Relaxed structures: amorphous SiO2/HfO2 with an oxide layer of 50% B and 50% Ge

Each slab has the added oxide between SiO2 below and HfO2 above. Learned potentials melted, quenched and relaxed it. DFT then relaxed only its middle, for up to 12 steps.

A slab (B4Ge4Hf24O110Si24), relaxed in r2SCAN:
166
Lattice="10.5 0 0 0 10.5 0 0 0 29" pbc="T T F"
O 3.506 0.895 5.211
O 6.03 0.002 5.338
O 8.492 1.073 5.439
O 0.724 1.404 5.362
O 3.828 8.836 5.65
Si 4.524 10.298 5.875
Si 2.151 1.126 6.094
Si 9.848 1.529 6.219
O 1.508 7.546 6.212
Si 7.138 0.727 6.284
O 4.62 3.964 6.324
O 7.426 4.479 6.268
O 1.972 4.996 6.42
O 9.909 5.659 6.502
O 9.697 3.078 6.625
Si 2.565 8.672 6.695
O 1.912 10.171 6.816
O 6.497 2.115 6.855
Si 6.124 3.7 6.926
Si 0.924 6.165 6.886
O 2.488 2.455 6.99
Si 3.104 3.962 6.991
Si 8.919 4.444 6.973
O 4.598 0.019 7.513
O 9.974 0.565 7.532
O 7.571 10.186 7.468
O 3.237 8.404 8.169
Si 8.942 10.105 8.35
O 6.092 4.233 8.47
O 3.309 4.565 8.456
O 0.801 6.593 8.455
O 8.658 4.427 8.592
O 9.435 8.549 8.585
Si 4.135 9.627 8.797
Si 0.235 7.901 9.269
O 1.065 9.295 9.418
Si 7.362 4.164 9.527
O 5.232 8.846 9.685
O 8.942 0.406 9.762
O 3.304 0.011 9.864
Si 2.835 4.47 10.014
O 7.516 2.692 10.232
O 1.588 3.407 10.333
O 6.631 0.198 10.598
O 7.337 5.344 10.636
O 2.546 5.982 10.55
Si 1.974 9.925 10.595
Si 7.893 1.183 10.714
O 4.084 3.824 10.845
O 0.189 7.278 10.756
Si 6.062 9.245 11.013
O 1.321 0.763 11.245
O 6.987 7.944 11.274
Si 1.67 7.052 11.421
O 2.296 8.587 11.522
Si 1.304 2.369 11.591
Si 7.245 6.438 11.831
O 8.397 1.117 12.255
Si 3.988 3.151 12.314
O 4.946 1.838 12.357
O 10.415 2.668 12.369
O 5.309 9.631 12.403
O 2.488 2.693 12.655
O 6.003 5.951 12.775
O 1.41 6.335 12.809
O 8.599 6.52 12.755
Si 4.982 0.477 13.228
Si 9.505 1.681 13.313
B 5.737 4.735 13.337
O 4.442 4.268 13.391
O 6.748 3.873 13.663
O 3.55 0.173 13.898
O 10.439 0.635 14.11
B 1.511 6.322 14.15
Ge 8.508 7.234 14.345
O 7.297 8.471 14.327
O 6.167 0.832 14.402
O 8.657 2.378 14.545
Ge 6.934 2.545 14.793
O 2.642 6.668 14.791
O 0.375 5.998 14.882
O 9.818 8.016 15.286
O 8.015 6.004 15.513
Ge 3.299 10.386 15.608
O 2.74 3.83 15.679
O 5.387 5.7 15.675
B 0.143 7.016 15.796
Hf 6.783 9.66 15.793
B 2.503 2.561 15.977
O 1.744 9.702 16.006
O 8.484 0.013 16.061
Hf 10.383 0.318 16.099
O 3.447 1.585 16.137
O 4.692 9.434 16.059
Hf 3.519 5.602 16.192
O 1.159 2.186 16.328
O 6.282 2.861 16.343
Si 6.717 6.192 16.445
O 6.536 7.751 16.922
O 0.716 7.068 17.003
O 3.493 7.168 17.675
O 6.859 5.285 17.81
O 9.82 1.611 17.928
Ge 0.608 2.822 17.939
O 0.071 9.658 17.921
O 6.504 10.089 17.876
O 0.19 4.455 17.987
O 3.849 4.565 17.963
Hf 1.708 8.47 18.075
Hf 5.728 3.446 18.239
Hf 5.055 8.663 18.218
O 3.32 9.797 18.182
O 4.763 1.84 19.001
O 7.247 2.474 19.041
O 1.587 1.865 19.121
O 8.918 7.101 19.28
Hf 10.389 0.37 19.487
Hf 6.796 0.675 19.529
Hf 3.481 5.801 19.518
Hf 10.468 5.782 19.535
O 1.637 7.123 19.523
O 5.393 7.182 19.516
Hf 3.306 0.702 19.607
Hf 7.266 6.137 19.649
O 5.297 4.605 20.026
O 1.612 9.877 20.039
O 5.093 9.934 20.039
O 8.584 10.244 20.01
O 1.816 4.691 20.091
O 8.719 4.72 20.103
O 3.444 0.606 21.689
O 6.947 0.607 21.69
O 10.449 0.608 21.685
O 3.435 5.858 21.681
O 6.94 5.857 21.677
O 10.45 5.857 21.681
O 3.447 3.33 21.881
O 6.951 3.332 21.878
O 10.449 3.331 21.883
O 3.442 8.582 21.882
O 6.944 8.581 21.873
O 10.443 8.582 21.876
Hf 1.697 4.448 22.169
Hf 5.197 4.447 22.163
Hf 8.7 4.446 22.166
Hf 1.693 9.699 22.169
Hf 5.194 9.698 22.173
Hf 8.695 9.699 22.169
Hf 3.448 1.861 23.272
Hf 6.95 1.864 23.272
Hf 10.449 1.859 23.273
Hf 3.44 7.109 23.266
Hf 6.942 7.111 23.262
Hf 10.443 7.113 23.266
O 1.696 0.568 23.644
O 5.197 0.569 23.645
O 8.702 0.568 23.642
O 1.694 5.819 23.643
O 5.19 5.818 23.632
O 8.693 5.82 23.633
O 1.7 3.01 23.699
O 5.201 3.011 23.692
O 8.698 3.011 23.699
O 1.689 8.261 23.696
O 5.195 8.258 23.694
O 8.69 8.261 23.693

A slab (B4Ge4Hf24O110Si24), relaxed in r2SCAN:
166
Lattice="10.5 0 0 0 10.5 0 0 0 29" pbc="T T F"
O 4.682 3.587 5.282
O 3.889 1.062 5.366
O 7.399 4.626 5.394
O 5.248 6.187 5.36
O 4.439 8.883 5.456
O 2.062 2.992 5.719
O 0.279 1.008 5.799
Si 5.783 4.693 5.777
Si 3.622 2.554 6.005
O 9.86 3.636 5.97
O 9.553 6.292 6.128
O 8.658 9.953 6.055
Si 5.192 7.603 6.154
Si 4.602 10.347 6.164
O 6.201 0.14 6.331
Si 0.587 2.57 6.291
Si 8.778 4.847 6.295
O 6.732 8.081 6.431
O 0.325 8.695 6.566
Si 10.162 10.208 6.596
Si 7.301 9.563 6.834
Si 10.303 7.266 7.22
O 5.727 4.439 7.37
O 4.367 7.405 7.525
O 3.867 2.398 7.625
O 4.069 10.345 7.709
O 8.222 4.952 7.841
O 1.017 6.368 7.836
O 0.714 2.523 7.906
O 10.142 0.188 8.15
O 7.586 9.566 8.436
Si 6.739 4.906 8.528
O 9.318 7.638 8.464
Si 4.22 1.172 8.651
Si 10.347 1.604 8.918
Si 4.479 6.776 8.998
O 8.938 2.342 9.202
O 3.237 5.727 9.169
O 5.978 6.185 9.151
O 5.692 1.333 9.346
Si 1.633 5.98 9.288
Si 8.511 8.656 9.426
O 6.839 3.878 9.739
O 3.219 0.973 9.912
O 0.934 4.68 9.998
O 4.303 7.943 10.092
O 0.609 1.429 10.301
O 1.341 7.231 10.293
Si 8.121 3.138 10.353
O 9.488 9.502 10.432
O 7.56 7.869 10.493
Si 6.144 1.156 10.916
O 9.034 4.275 11.063
O 6.445 10.102 11.184
O 7.453 2.018 11.316
Si 0.111 4.488 11.404
Si 3.47 0.789 11.518
O 4.866 1.551 11.843
Ge 4.107 8.153 11.802
Si 6.995 8.707 11.776
Si 0.708 1.602 11.897
Si 1.258 7.179 11.918
O 3.532 9.756 11.996
Si 9.725 9.492 12.055
O 0.465 3.16 12.253
O 0.466 5.796 12.309
O 2.235 1.377 12.359
O 0.401 8.439 12.44
O 10.22 0.471 12.524
O 2.808 7.168 12.47
O 5.726 7.948 12.488
O 8.295 9.031 12.72
O 9.071 2.395 14.497
B 9.403 1.486 15.416
O 7.354 4.447 15.358
O 3.767 10.495 15.393
O 9.069 0.116 15.495
O 4.072 4.063 15.604
O 0.964 4.323 15.633
B 2.565 0.506 15.834
Hf 9.194 4.003 15.843
B 0.72 5.731 15.832
O 9.892 5.957 15.775
O 6.398 10.147 15.814
O 1.468 10.171 15.906
Hf 5.689 5.034 16.081
O 1.772 6.511 16.216
O 2.542 1.713 16.398
O 5.744 6.974 16.416
O 10.022 2.065 16.514
Ge 4.948 0.09 16.66
Hf 2.501 3.623 16.673
Ge 7.893 10.166 16.684
B 1.084 9.932 17.183
O 5.425 1.596 17.452
O 1.269 8.734 17.8
O 7.745 8.78 17.779
O 8.798 3.749 17.857
O 3.145 5.035 18.005
O 4.396 9.582 17.986
O 0.653 0.358 18.125
O 6.007 4.922 18.061
Hf 2.458 6.988 18.057
O 8.163 0.688 18.16
Hf 6.373 7.111 18.267
O 1.161 3.157 18.456
O 8.293 6.332 18.48
Hf 9.868 1.995 18.556
O 0.582 6.236 18.605
O 4.405 7.069 18.939
Ge 5.548 1.878 19.182
Si 9.66 6.854 19.151
O 4.198 2.92 19.486
Hf 7.925 4.417 19.643
O 6.908 2.79 19.716
Hf 4.456 4.872 19.68
O 9.662 8.377 19.67
Hf 7.945 9.754 19.714
Hf 1.077 9.688 19.825
Hf 0.854 4.497 19.856
O 2.439 8.172 19.891
O 6.358 8.456 19.903
Hf 4.309 9.084 19.924
O 5.944 0.402 20.123
O 9.697 3.274 20.151
O 2.756 0.176 20.279
O 9.7 0.423 20.261
O 6.281 5.65 20.334
O 2.608 5.464 20.376
O 9.633 5.757 20.384
O 0.931 4.46 21.959
O 4.43 4.46 21.959
O 7.925 4.462 21.962
O 0.94 9.71 21.956
O 4.442 9.71 21.96
O 7.936 9.712 21.956
O 0.933 1.739 22.149
O 4.434 1.738 22.156
O 7.933 1.742 22.153
O 0.934 6.989 22.153
O 4.437 6.989 22.155
O 7.936 6.99 22.154
Hf 2.684 0.625 22.439
Hf 6.184 0.625 22.442
Hf 9.683 0.627 22.435
Hf 2.684 5.876 22.44
Hf 6.184 5.875 22.443
Hf 9.683 5.876 22.442
Hf 0.931 3.211 23.542
Hf 4.431 3.213 23.545
Hf 7.931 3.212 23.546
Hf 0.937 8.463 23.541
Hf 4.439 8.463 23.546
Hf 7.938 8.463 23.543
O 2.679 4.51 23.917
O 6.174 4.507 23.92
O 9.676 4.507 23.916
O 2.689 9.761 23.917
O 6.19 9.759 23.918
O 9.687 9.759 23.908
O 2.679 2.068 23.965
O 6.182 2.065 23.97
O 9.683 2.064 23.966
O 2.686 7.319 23.965
O 6.188 7.315 23.971
O 9.688 7.317 23.969

A slab (B4Ge4Hf24O110Si24), relaxed in r2SCAN:
166
Lattice="10.5 0 0 0 10.5 0 0 0 29" pbc="T T F"
O 6.337 0.711 5.346
O 6.951 3.549 5.277
O 4.456 2.57 5.647
O 8.089 6.135 5.602
O 9.718 8.455 5.659
Si 6.037 2.273 5.788
O 7.079 8.586 5.829
O 1.895 8.942 5.811
O 0.237 0.528 5.954
Si 7.242 4.876 6.249
Si 8.378 7.651 6.194
O 2.039 2.406 6.284
O 3.613 6.975 6.338
Si 0.393 9.435 6.253
O 4.548 9.423 6.318
Si 6.135 9.835 6.268
O 5.799 5.492 6.643
Si 3.227 8.515 6.666
O 9.952 2.892 6.775
Si 0.662 1.818 6.86
Si 3.451 2.865 6.903
O 3.433 4.455 7.185
Si 4.321 5.8 7.209
O 6.229 2.314 7.386
O 8.01 4.345 7.593
O 8.595 7.397 7.782
O 6.647 10.227 7.765
O 0.296 9.447 7.866
Si 8.977 3.139 8.057
O 2.76 8.645 8.24
O 3.767 2.085 8.32
Si 6.831 1.205 8.386
O 0.946 1.65 8.47
O 8.358 1.677 8.488
O 4.397 6.359 8.705
Si 1.286 8.733 8.927
O 0.512 7.299 9.104
Si 9.361 7.189 9.245
O 9.845 3.416 9.4
O 5.969 1.358 9.728
Si 4.442 1.918 9.82
Si 0.718 2.617 9.762
O 9.017 5.747 9.91
O 1.734 3.849 10.058
Si 4.198 6.881 10.207
O 1.29 9.664 10.181
O 8.941 8.259 10.408
O 3.57 0.764 10.522
O 3.996 8.467 10.48
O 2.813 6.221 10.733
O 4.533 3.207 10.812
O 5.641 6.523 10.848
O 0.786 1.644 11.057
Si 1.875 4.991 11.228
Si 0.822 0.073 11.422
Si 9.256 5.202 11.446
Ge 3.628 9.825 11.47
O 0.381 5.512 11.685
Si 8.825 8.938 11.889
O 9.842 10.206 11.882
O 7.287 9.447 12.028
O 9.157 3.664 12.053
O 7.923 5.872 12.165
Si 4.319 3.768 12.345
Si 6.324 6.151 12.267
O 2.791 4.324 12.391
O 2.088 10.04 12.355
O 5.459 4.866 12.736
O 4.808 9.837 12.729
Si 6.169 9.043 13.137
O 6.075 7.429 13.257
O 9.151 8.14 13.256
B 9.372 3.364 13.381
O 4.496 2.665 13.486
O 9.385 2.043 13.823
O 2.906 8.171 13.964
O 2.706 1.011 14.226
O 9.628 4.313 14.311
O 7.171 1.489 14.417
B 8.507 1.298 14.509
O 0.631 9.708 14.513
Ge 2.345 9.821 14.529
O 6.495 9.71 14.585
O 1.723 5.323 14.664
B 6.237 0.555 14.817
Si 3.891 1.934 14.795
Ge 2.415 6.882 15.036
Hf 9.741 8.543 15.142
O 8.915 0.27 15.388
O 5.09 0.984 15.374
Hf 0.012 5.311 15.743
O 0.772 7.321 15.705
O 8.948 6.685 15.936
O 3.349 2.892 15.972
O 2.943 9.786 16.18
O 3.486 6.688 16.374
B 9.389 0.235 16.703
O 9.809 9.496 17.07
O 9.278 4.327 17.34
O 9.461 1.393 17.455
O 1.299 4.899 17.542
O 6.969 8.105 17.608
O 6.95 1.933 17.684
O 6.719 4.912 17.715
Hf 7.955 6.45 17.683
O 1.495 1.348 17.779
Hf 2.673 3.057 17.811
Ge 8.383 2.87 17.92
Hf 2.824 10.247 18.035
Hf 2.851 6.485 18.216
O 1.898 8.351 18.203
O 3.933 1.722 18.588
O 3.775 4.576 18.583
O 4.666 9.853 18.664
O 9.63 6.693 18.859
Hf 5.781 1.292 19.231
O 4.501 6.933 19.18
Hf 5.939 8.434 19.245
Hf 0.15 1.254 19.349
Hf 0.135 4.808 19.29
Hf 5.597 4.992 19.323
Hf 0.196 8.483 19.303
O 9.317 3 19.454
O 9.631 10.09 19.584
O 1.434 3.204 19.685
O 1.473 6.394 19.807
O 6.964 6.563 19.785
O 1.63 10.226 19.81
O 6.861 10.175 19.846
O 6.422 3.162 19.856
O 0.361 1.378 21.433
O 5.61 1.378 21.44
O 0.361 4.879 21.435
O 5.61 4.878 21.441
O 0.362 8.377 21.436
O 5.611 8.377 21.44
O 2.888 1.373 21.636
O 8.136 1.373 21.636
O 2.888 4.873 21.634
O 8.137 4.874 21.635
O 2.89 8.373 21.632
O 8.139 8.372 21.636
Hf 1.776 3.123 21.919
Hf 7.025 3.123 21.924
Hf 1.776 6.623 21.918
Hf 7.025 6.623 21.924
Hf 1.776 10.123 21.919
Hf 7.026 10.122 21.925
Hf 4.361 1.372 23.025
Hf 9.613 1.373 23.019
Hf 4.36 4.872 23.024
Hf 9.612 4.873 23.02
Hf 4.361 8.372 23.023
Hf 9.613 8.371 23.022
O 0.408 3.124 23.391
O 3.216 3.124 23.446
O 5.657 3.125 23.398
O 8.468 3.123 23.446
O 0.409 6.626 23.393
O 3.215 6.623 23.445
O 5.656 6.626 23.398
O 8.468 6.622 23.449
O 0.408 10.127 23.392
O 3.216 10.123 23.447
O 5.657 10.125 23.397
O 8.468 10.123 23.448

A slab (B4Ge4Hf24O110Si24), relaxed in r2SCAN:
166
Lattice="10.5 0 0 0 10.5 0 0 0 29" pbc="T T F"
O 7.549 8.555 5.202
O 10.416 8.448 5.339
O 9.002 6.321 5.383
O 5.518 10.246 5.546
O 6.22 2.295 5.733
Si 8.935 7.883 5.743
O 3.552 1.296 5.843
O 8.865 1.651 5.926
O 2.024 6.709 5.996
O 2.268 9.375 5.955
O 0.997 1.225 6.072
O 0.493 4.634 6.142
Si 5.123 1.172 6.224
O 8.237 4.099 6.193
Si 1.264 8.144 6.242
Si 6.49 9.203 6.281
Si 7.66 2.62 6.445
Si 9.44 5.14 6.411
Si 2.34 0.419 6.478
Si 10.136 1.412 6.897
Si 1.809 5.321 6.862
O 5.609 8.139 7.136
O 3.163 4.462 7.164
O 7.305 10.165 7.329
O 8.773 8.165 7.351
O 9.89 0.076 7.775
O 0.75 8.021 7.791
O 5.156 1.197 7.861
O 10.246 2.674 7.925
O 9.471 5.821 7.889
O 7.465 2.416 8.05
O 2.434 0.303 8.087
Si 8.641 9.618 8.053
O 1.423 5.681 8.415
O 5.323 3.706 8.562
Si 4.047 4.688 8.556
O 4.529 6.225 8.568
Si 0.167 6.698 8.588
Si 5.025 7.752 8.612
Si 6.013 2.256 8.758
O 3.753 8.69 9.029
Si 3.009 10.09 9.425
Si 10.21 2.685 9.607
O 8.539 9.343 9.614
O 6.145 7.779 9.764
O 1.131 3.338 9.955
O 3.447 4.462 9.989
O 10.149 7.188 10.026
O 4.106 0.456 10.188
O 10.207 1.177 10.21
O 6.309 1.655 10.234
O 9.123 3.563 10.484
O 1.796 10.073 10.517
Si 9.247 8.365 10.695
Si 2.196 4.101 10.848
Si 5.406 0.609 11.116
Si 0.46 0.155 11.228
Si 6.464 8.077 11.327
O 6.064 9.652 11.486
O 1.659 5.423 11.603
O 8.045 7.78 11.576
O 10.143 9.317 11.608
O 2.773 3.035 11.939
Si 8.818 3.967 12.059
O 7.324 4.578 12.218
O 5.788 7.031 12.376
O 4.964 1.266 12.496
O 9.805 5.141 12.639
O 0.503 0.928 12.672
O 9.041 2.652 12.999
Si 0.855 5.376 13.008
B 2.317 3.046 13.188
Ge 6.412 5.633 13.296
Si 9.812 1.408 13.71
O 1.387 3.945 13.68
O 1.292 6.596 13.947
O 8.746 0.274 14.113
O 2.67 2.126 14.143
O 5.079 4.849 14.096
Hf 4.502 0.592 14.256
O 6.081 10.016 14.547
O 3.138 9.791 14.781
O 7.203 6.065 14.864
O 0.044 1.825 15.114
B 0.84 7.014 15.21
Ge 7.623 10.15 15.323
Ge 1.569 2.55 15.499
O 10.119 6.627 15.594
O 4.351 7.38 15.605
O 4.656 1.911 15.708
Hf 5.207 5.716 15.961
Ge 3.174 8.569 16.022
O 8.193 8.665 15.965
O 1.612 7.778 16.053
O 1.5 4.021 16.366
Hf 8.357 6.812 16.473
O 7.293 0.675 16.694
O 2.465 1.524 16.764
B 3.879 1.77 16.794
O 6.534 6.284 17.378
O 4.332 5.034 17.582
O 3.685 9.266 17.579
O 9.39 5.292 17.779
O 4.516 1.849 17.997
O 10.219 2.352 18.087
O 0.131 9.775 18.069
Hf 0.68 4.289 18.181
Hf 6.485 1.036 18.434
Hf 1.126 0.9 18.498
O 8.492 7.728 18.58
O 7.298 2.693 18.845
O 1.335 5.99 18.966
O 2.013 3 19.119
Hf 5.428 5.733 19.13
O 8 0.302 19.479
Hf 9.363 9.313 19.471
Hf 8.958 5.947 19.63
B 1.29 7.183 19.578
Hf 3.844 9.228 19.618
O 2.643 0.482 19.69
Hf 9.008 2.293 19.709
O 7.234 5.25 19.712
O 2.292 8.049 19.707
Hf 3.715 2.369 19.806
O 5.089 7.6 19.998
O 5.177 0.508 20.061
O 10.03 4.094 20.095
O 10.408 0.727 20.185
O 4.868 4.004 20.154
O 0.024 7.563 20.169
O 3.858 2.341 21.831
O 9.11 2.344 21.821
O 3.859 5.838 21.831
O 9.11 5.837 21.821
O 3.863 9.338 21.829
O 9.113 9.336 21.821
O 1.138 2.333 22.023
O 6.385 2.337 22.026
O 1.138 5.832 22.025
O 6.387 5.835 22.027
O 1.14 9.333 22.02
O 6.387 9.335 22.022
Hf 0.028 0.582 22.305
Hf 5.275 0.585 22.315
Hf 0.024 4.083 22.308
Hf 5.273 4.087 22.316
Hf 0.027 7.582 22.306
Hf 5.276 7.586 22.314
Hf 2.608 2.332 23.415
Hf 7.862 2.336 23.409
Hf 2.61 5.832 23.415
Hf 7.863 5.834 23.41
Hf 2.61 9.332 23.413
Hf 7.864 9.334 23.407
O 1.463 0.581 23.836
O 3.906 0.586 23.786
O 6.718 0.585 23.836
O 9.157 0.588 23.775
O 1.462 4.08 23.838
O 3.903 4.087 23.789
O 6.716 4.085 23.839
O 9.156 4.088 23.782
O 1.463 7.584 23.837
O 3.905 7.585 23.786
O 6.717 7.587 23.837
O 9.158 7.584 23.777

A slab (B4Ge4Hf24O110Si24), relaxed in r2SCAN:
166
Lattice="10.5 0 0 0 10.5 0 0 0 29" pbc="T T F"
O 5.884 4.93 5.3
O 6.747 2.186 5.387
O 7.482 9.965 5.453
O 4.007 6.961 5.585
O 6.456 7.503 5.598
O 4.28 2.982 5.749
O 2.08 8.963 5.793
O 2.395 1.121 5.869
O 1.597 6.34 5.922
Si 5.82 3.424 5.956
O 1.711 3.65 5.953
Si 5.43 6.338 6.028
Si 7.099 0.85 6.253
Si 2.645 7.499 6.274
O 8.898 7.745 6.311
Si 7.484 8.54 6.264
Si 2.865 2.581 6.389
O 9.919 5.189 6.372
Si 1.023 4.974 6.564
Si 1.762 10.338 6.623
O 0.201 0.15 6.953
O 5.765 0.5 7.153
Si 9.241 6.435 7.201
O 8.332 1.097 7.273
O 6.34 3.605 7.497
O 5.428 6.012 7.643
O 7.07 8.876 7.812
O 7.943 5.783 7.893
O 2.886 7.628 7.879
O 3.097 2.569 7.989
Si 9.657 0.679 8.083
O 2.472 10.2 8.067
O 1.308 4.886 8.166
Si 6.574 5.019 8.28
O 10.321 6.966 8.323
Si 6.027 9.979 8.403
Si 3.154 8.936 8.801
O 10.076 2.051 8.877
O 4.735 9.194 8.931
Si 2.496 3.533 9.147
O 9.392 9.94 9.141
Si 0.298 5.728 9.302
O 9.701 4.585 9.528
O 6.411 0.417 9.656
O 6.29 5.029 9.832
O 3.751 4.207 9.877
O 1.372 2.994 10.068
Si 10.073 3.108 10.255
O 2.696 8.742 10.334
O 1.229 5.875 10.592
Si 9.182 9.273 10.6
Si 5.151 4.324 10.736
O 9.533 7.664 10.725
O 8.584 2.533 10.818
O 5.826 2.903 11.082
O 7.635 9.156 11.117
Ge 6.337 10.307 11.303
O 10.184 10.07 11.61
Si 7.285 2.522 11.773
O 0.018 3.79 11.808
Si 3.31 8.982 11.835
O 4.778 9.705 11.81
O 4.944 5.238 12.04
Si 0.907 5.109 12.067
O 7.931 5.58 12.056
Ge 9.056 6.871 12.227
O 6.973 1.026 12.35
O 3.409 7.58 12.622
O 2.206 9.936 12.578
O 2.333 4.951 12.818
O 0.03 6.213 12.885
Si 0.637 10.135 12.915
O 7.432 3.493 13.058
Ge 3.751 5.941 13.104
B 7.542 4.857 13.179
O 8.49 8.027 13.416
O 0.286 0.993 13.728
O 0.206 8.86 13.906
B 9.391 8.526 14.27
O 7.236 5.42 14.355
O 4.389 5.817 14.728
O 0.665 4.855 15.244
Si 10.388 1.077 15.325
O 8.856 0.7 15.615
O 2.534 2.858 15.592
O 4.271 8.392 15.581
O 9.152 8.656 15.596
O 6.244 9.711 15.586
O 5.64 2.745 15.762
Hf 6.078 4.598 15.774
B 4.919 9.552 15.828
B 0.617 6.018 15.927
O 1.734 6.877 15.89
O 0.912 0.015 16.001
O 10.472 2.549 16.022
Si 1.219 3.592 16.1
Hf 0.622 8.638 16.4
O 4.223 0.088 16.478
O 10.081 6.517 16.646
Hf 3.75 6.777 16.595
Hf 7.803 9.885 16.686
Hf 4.035 2.633 16.912
O 4.39 4.728 16.959
O 7.499 4.608 17.217
O 1.521 4.224 17.577
O 2.455 8.521 17.704
O 7.224 1 17.77
O 7.594 8.082 17.783
O 2.474 1.068 18.001
Ge 3.373 10.06 17.991
O 4.915 7.241 18.075
O 10.375 8.976 18.147
Hf 8.367 2.761 18.155
Hf 8.564 6.192 18.222
O 9.869 1.568 18.611
O 4.736 2.219 18.693
O 9.493 4.325 18.772
O 4.75 9.843 19.066
Hf 1.053 1.198 19.432
Hf 0.861 4.75 19.42
O 10.16 6.578 19.406
Hf 6.207 8.089 19.35
Hf 6.069 1.044 19.474
Hf 1.063 8.036 19.487
O 7.4 2.634 19.83
O 2.135 6.337 19.811
O 7.351 6.472 19.815
O 1.764 2.953 19.945
O 7.177 9.81 19.938
O 1.915 9.868 19.938
O 0.816 1.118 21.555
O 6.068 1.115 21.557
O 0.813 4.605 21.565
O 6.064 4.604 21.559
O 0.815 8.104 21.555
O 6.066 8.105 21.553
O 3.341 1.108 21.746
O 3.337 8.102 21.744
O 8.591 1.111 21.753
O 3.337 4.604 21.759
O 8.588 4.608 21.762
O 8.588 8.109 21.75
Hf 2.221 2.855 22.045
Hf 7.473 2.859 22.047
Hf 2.221 6.352 22.044
Hf 7.473 6.357 22.042
Hf 2.225 9.855 22.032
Hf 7.476 9.86 22.04
Hf 4.807 1.105 23.137
Hf 10.06 1.109 23.14
Hf 4.808 4.603 23.142
Hf 10.057 4.607 23.148
Hf 4.806 8.102 23.132
Hf 10.057 8.108 23.137
O 0.849 2.855 23.519
O 6.097 2.857 23.516
O 0.847 6.36 23.516
O 6.097 6.356 23.509
O 0.849 9.86 23.499
O 6.096 9.856 23.504
O 3.657 2.851 23.571
O 8.909 2.857 23.576
O 3.659 6.358 23.568
O 8.907 6.363 23.57
O 3.658 9.853 23.557
O 8.91 9.858 23.568
